Relaxed surfaces of ThLa2Ta2N6 (I4/mmm)

Miller indices refer to the conventional cell with roughly a = 4.1 Å, c = 19.7 Å. A slab's termination, or an adsorbate's site, needn't be the most stable one. Unless it was free, the lattice is the bulk crystal's, which may come from another functional.

A (001) slab with La4N4 beyond the crystal's formula (8 La, 16 N, 4 Ta and 2 Th atoms), relaxed in r2SCAN:
30
Lattice="5.7128 0 0 0 5.7128 0 0 0 28.3483" pbc="T T F"
La 0.188 0.188 7.892
La 2.669 2.668 7.892
N 2.53 0.324 8.174
N 0.326 2.532 8.174
N 2.92 2.915 10.247
N 5.649 5.654 10.247
La 2.854 0.002 10.47
La 0.003 2.855 10.47
Ta 2.868 2.866 12.229
Ta 5.701 5.703 12.229
N 1.428 1.428 12.506
N 1.428 4.285 12.549
N 4.285 1.428 12.564
N 4.285 4.285 12.627
Th 2.846 0 14.174
Th 0.011 2.856 14.174
N 4.285 1.428 15.722
N 1.428 1.428 15.8
N 1.428 4.285 15.842
N 4.285 4.285 15.784
Ta 5.701 0.01 16.119
Ta 2.868 2.847 16.119
La 0.003 2.858 17.878
La 2.854 5.711 17.878
N 5.649 0.058 18.101
N 2.92 2.798 18.101
N 0.326 3.181 20.174
N 2.53 5.389 20.174
La 2.669 3.045 20.456
La 0.188 5.525 20.456

A (001) slab (8 La, 24 N, 8 Ta and 4 Th atoms), relaxed in r2SCAN:
44
Lattice="5.7128 0 0 0 5.7128 0 0 0 33.5753" pbc="T T F"
N 0.22 0.219 7.856
N 2.636 2.638 7.856
La 2.738 0.118 8.141
La 0.119 2.738 8.141
Ta 2.862 2.862 9.78
Ta 5.707 5.708 9.78
N 4.285 4.285 9.989
N 4.285 1.428 10.093
N 1.428 4.285 10.094
N 1.428 1.428 10.201
Th 2.849 0.007 11.779
Th 0.007 2.849 11.779
N 1.428 1.428 13.341
N 4.285 1.428 13.354
N 1.428 4.285 13.353
N 4.285 4.285 13.364
Ta 2.86 2.859 13.701
Ta 5.71 5.71 13.701
La 2.853 0.003 15.477
La 0.003 2.854 15.477
N 0.007 0.007 15.673
N 2.85 2.849 15.673
N 0.007 2.863 17.902
N 2.85 5.706 17.902
La 2.853 2.859 18.099
La 0.003 5.71 18.099
Ta 2.86 0.003 19.874
Ta 5.71 2.854 19.874
N 1.428 1.428 20.222
N 4.285 1.428 20.212
N 1.428 4.285 20.235
N 4.285 4.285 20.221
Th 2.849 2.863 21.797
Th 0.007 5.706 21.797
N 1.428 4.285 23.374
N 1.428 1.428 23.481
N 4.285 4.285 23.482
N 4.285 1.428 23.587
Ta 2.862 0.005 23.796
Ta 5.707 2.851 23.796
La 2.738 2.974 25.434
La 0.119 5.595 25.434
N 0.22 3.075 25.72
N 2.636 5.494 25.72

A (001) slab (8 La, 24 N, 8 Ta and 4 Th atoms), relaxed in r2SCAN:
44
Lattice="4.0396 0 0 0 8.0791 0 0 0 35.8058" pbc="T T F"
Th 0 0 7.997
N 2.02 0 8.918
N 0 1.867 9.408
N 0 6.212 9.408
Ta 2.02 2.064 9.805
Ta 2.02 6.015 9.805
N 2.02 4.04 9.858
La 0 4.04 11.428
La 0 0 11.639
N 2.02 1.799 11.703
N 2.02 6.281 11.703
N 0 4.04 13.949
N 0 0 14.015
La 2.02 2 14.191
La 2.02 6.08 14.191
Ta 0 4.04 15.916
Ta 0 0 15.976
N 2.02 0 16.318
N 0 2.022 16.292
N 2.02 4.04 16.268
N 0 6.057 16.292
Th 2.02 2.02 17.903
Th 2.02 6.059 17.903
N 2.02 0 19.538
N 0 2.017 19.514
N 2.02 4.04 19.488
N 0 6.062 19.514
Ta 0 4.04 19.829
Ta 0 0 19.89
La 2.02 2.04 21.615
La 2.02 6.039 21.615
N 0 4.04 21.79
N 0 0 21.856
N 2.02 2.241 24.103
N 2.02 5.838 24.103
La 0 4.04 24.167
La 0 0 24.378
N 2.02 0 25.948
Ta 2.02 1.975 26.001
Ta 2.02 6.104 26.001
N 0 2.172 26.398
N 0 5.907 26.398
N 2.02 4.04 26.887
Th 0 4.04 27.809

A (001) slab with La2N4Ta2Th beyond the crystal's formula (4 La, 10 N, 4 Ta and 2 Th atoms), relaxed in r2SCAN:
20
Lattice="4.0396 0 0 0 4.0396 0 0 0 33.1804" pbc="T T F"
La 0 0 8.158
N 2.02 0 9.788
N 0 2.02 9.788
Ta 2.02 2.02 9.777
Th 0 0 11.602
N 2.02 0 13.185
N 0 2.02 13.185
Ta 2.02 2.02 13.508
La 0 0 15.277
N 2.02 2.02 15.475
N 0 0 17.705
La 2.02 2.02 17.903
Ta 0 0 19.673
N 2.02 0 19.995
N 0 2.02 19.995
Th 2.02 2.02 21.578
Ta 0 0 23.404
N 2.02 0 23.392
N 0 2.02 23.392
La 2.02 2.02 25.023
